Relaxed surfaces of Ti4Ni3Sn4 (P-43m)

Miller indices refer to the conventional cell with roughly a = 5.8 Å. A slab's termination, or an adsorbate's site, needn't be the most stable one. Unless it was free, the lattice is the bulk crystal's, which may come from another functional.

A (100) slab (12 Ni, 16 Sn and 16 Ti atoms), relaxed in r2SCAN:
44
Lattice="8.2799 0 0 0 8.2799 0 0 0 26.4095" pbc="T T F"
Ni 4.14 0 7.554
Sn 0 1.974 8.681
Sn 4.14 2.266 8.671
Sn 4.14 6.013 8.671
Sn 0 6.306 8.681
Ti 2.176 0 8.915
Ti 6.104 0 8.915
Ti 1.836 4.14 8.919
Ti 6.444 4.14 8.919
Ni 2.075 2.077 10.278
Ni 6.205 2.077 10.278
Ni 2.075 6.203 10.278
Ni 6.205 6.203 10.278
Ti 4.14 2.037 11.714
Ti 0 2.1 11.722
Ti 0 6.18 11.722
Ti 4.14 6.243 11.714
Sn 1.984 0 11.81
Sn 6.296 0 11.81
Sn 2.165 4.14 11.817
Sn 6.115 4.14 11.817
Ni 4.14 0 13.21
Ni 0 4.14 13.199
Sn 0 1.984 14.599
Sn 4.14 2.165 14.593
Sn 4.14 6.115 14.593
Sn 0 6.296 14.599
Ti 2.1 0 14.688
Ti 6.18 0 14.688
Ti 2.037 4.14 14.695
Ti 6.243 4.14 14.695
Ni 2.077 2.075 16.132
Ni 6.203 2.075 16.132
Ni 2.077 6.205 16.132
Ni 6.203 6.205 16.132
Ti 4.14 1.836 17.491
Ti 0 2.176 17.494
Ti 0 6.104 17.494
Ti 4.14 6.444 17.491
Sn 1.974 0 17.728
Sn 6.306 0 17.728
Sn 2.266 4.14 17.739
Sn 6.013 4.14 17.739
Ni 0 4.14 18.856

A (100) slab (6 Ni, 8 Sn and 8 Ti atoms), relaxed in r2SCAN with the first 11 atoms held:
22
Lattice="5.8548 0 0 0 5.8548 0 0 0 24.9909" pbc="T T F"
Ni 2.927 0 10.277
Ni 0 2.927 10.277
Ti 4.385 1.47 11.735
Ti 1.47 4.385 11.735
Sn 1.419 1.419 11.786
Sn 4.436 4.436 11.786
Ni 2.927 2.927 13.205
Sn 4.436 1.419 14.623
Sn 1.419 4.436 14.623
Ti 1.47 1.47 14.675
Ti 4.385 4.385 14.675
Ni 2.927 2.927 7.524
Sn 4.519 1.335 8.67
Sn 1.335 4.519 8.67
Ti 1.567 1.567 8.905
Ti 4.288 4.288 8.905
Ni 2.927 0 16.133
Ni 0 2.927 16.133
Ti 4.359 1.495 17.526
Ti 1.495 4.359 17.526
Sn 1.449 1.449 17.73
Sn 4.406 4.406 17.73

A (310) slab (18 Ni, 24 Sn and 24 Ti atoms), relaxed in r2SCAN with the first 33 atoms held:
66
Lattice="5.8548 0 0 0 18.5144 0 0 0 26.8199" pbc="T T F"
Sn 1.419 3.646 11.053
Ti 4.385 3.711 11.085
Ni 2.927 8.331 11.081
Sn 1.419 13.017 11.11
Ti 4.385 12.952 11.077
Ni 2.927 17.589 11.081
Ti 1.47 0.922 12.015
Sn 4.436 0.954 11.95
Ni 0 5.554 12.007
Ti 1.47 10.187 11.999
Sn 4.436 10.154 12.064
Ni 2.927 2.777 12.933
Ti 4.385 7.398 12.929
Ni 2.927 12.034 12.933
Sn 1.419 16.606 12.904
Ti 4.385 16.671 12.937
Sn 1.419 7.463 12.961
Sn 4.436 13.914 13.802
Ni 0 0 13.859
Ti 1.47 4.633 13.851
Sn 4.436 4.6 13.916
Ti 1.47 13.882 13.866
Ti 4.385 1.844 14.78
Sn 1.419 1.908 14.813
Ni 2.927 6.48 14.784
Sn 1.419 11.052 14.756
Ti 4.385 11.117 14.788
Ni 2.927 15.737 14.784
Ti 1.47 8.328 15.718
Sn 4.436 8.36 15.653
Ni 0 12.96 15.71
Ti 1.47 17.593 15.702
Sn 4.436 17.56 15.767
Sn 1.575 14.878 7.274
Ni 2.911 10.228 7.537
Ti 4.481 14.762 7.538
Sn 4.553 12.048 8.102
Ti 1.589 12.016 8.421
Ni 5.815 16.584 8.433
Sn 1.607 0.015 9.018
Sn 1.333 9.103 9.136
Ni 2.985 13.853 9.237
Ti 4.278 9.373 9.285
Ti 4.447 18.374 9.345
Ni 3.003 4.653 9.384
Sn 4.537 6.543 9.991
Ni 0.005 11.104 10.145
Ti 1.459 15.738 10.153
Ti 1.583 6.424 10.259
Sn 4.416 15.669 10.297
Ni 2.956 0.995 16.554
Sn 1.376 5.517 16.581
Ni 2.936 10.204 16.62
Ti 4.341 14.737 16.578
Ti 4.346 5.607 16.704
Sn 1.448 14.874 16.757
Ti 1.586 2.875 17.419
Ni 0.053 7.478 17.542
Ti 1.54 12.113 17.466
Sn 4.491 2.726 17.719
Sn 4.428 12.062 17.693
Ni 2.986 4.76 18.389
Ti 4.296 9.196 18.42
Sn 1.404 9.473 18.586
Ti 1.711 6.78 19.175
Sn 4.56 6.538 19.561
